Relaxed crystal structures

HoAuGe (P63mc), relaxed in PBE:
{"group": "P6_3mc", "cell": {"a": 4.464, "c": 7.283}, "sites": [["Ho", "2a", 0, 0, 0], ["Au", "2b", "1/3", "2/3", 0.2076], ["Ge", "2b", "1/3", "2/3", 0.7928]]}

HoPd2Ge (Pnma), relaxed in PBE:
{"group": "Pnma", "cell": {"a": 7.365, "b": 7.142, "c": 5.592}, "sites": [["Ho", "4c", 0.0275, 0.25, 0.8554], ["Pd", "8d", 0.183, 0.0514, 0.4129], ["Ge", "4c", 0.8804, 0.25, 0.3571]]}

HoPt2Ge2 (P4/nmm), relaxed in PBE:
{"group": "P4/nmm", "origin": 2, "cell": {"a": 4.142, "c": 10.863}, "sites": [["Ho", "2c", 0.25, 0.25, 0.2373], ["Pt", "2a", 0.75, 0.25, 0], ["Pt", "2c", 0.25, 0.25, 0.6388], ["Ge", "2b", 0.75, 0.25, 0.5], ["Ge", "2c", 0.25, 0.25, 0.8617]]}

HoPt2Ge2 (P21/c), relaxed in PBE:
{"group": "P2_1/c", "cell": {"a": 9.734, "b": 4.42, "c": 8.749, "beta": 91.56}, "sites": [["Ho", "4e", 0.7434, 0.2565, 0.1315], ["Pt", "4e", -0.0005, 0.3386, 0.3565], ["Pt", "4e", 0.3702, 0.2582, 0.1229], ["Ge", "4e", 0.5004, 0.2595, 0.3762], ["Ge", "4e", 0.1192, 0.33, 0.1036]]}

HoPt2Ge (Pnma), relaxed in PBE:
{"group": "Pnma", "cell": {"a": 7.354, "b": 7.113, "c": 5.63}, "sites": [["Ho", "4c", 0.0257, 0.25, 0.8577], ["Pt", "8d", 0.1896, 0.0505, 0.4188], ["Ge", "4c", 0.8831, 0.25, 0.3609]]}

HoPd2Ge2 (I4/mmm), relaxed in PBE:
{"group": "I4/mmm", "cell": {"a": 4.256, "c": 10.193}, "sites": [["Ho", "2a", 0, 0, 0], ["Pd", "4d", 0, 0.5, 0.25], ["Ge", "4e", 0, 0, 0.3808]]}

HoPt2Ge2 (I4/mmm), relaxed in PBE:
{"group": "I4/mmm", "cell": {"a": 4.366, "c": 9.879}, "sites": [["Ho", "2a", 0, 0, 0], ["Pt", "4d", 0, 0.5, 0.25], ["Ge", "4e", 0, 0, 0.3765]]}

HoPt2Ge (P63/mmc), relaxed in PBE:
{"group": "P6_3/mmc", "cell": {"a": 4.376, "c": 9.073}, "sites": [["Ho", "2c", "1/3", "2/3", 0.25], ["Pt", "4f", "1/3", "2/3", 0.5847], ["Ge", "2a", 0, 0, 0]]}
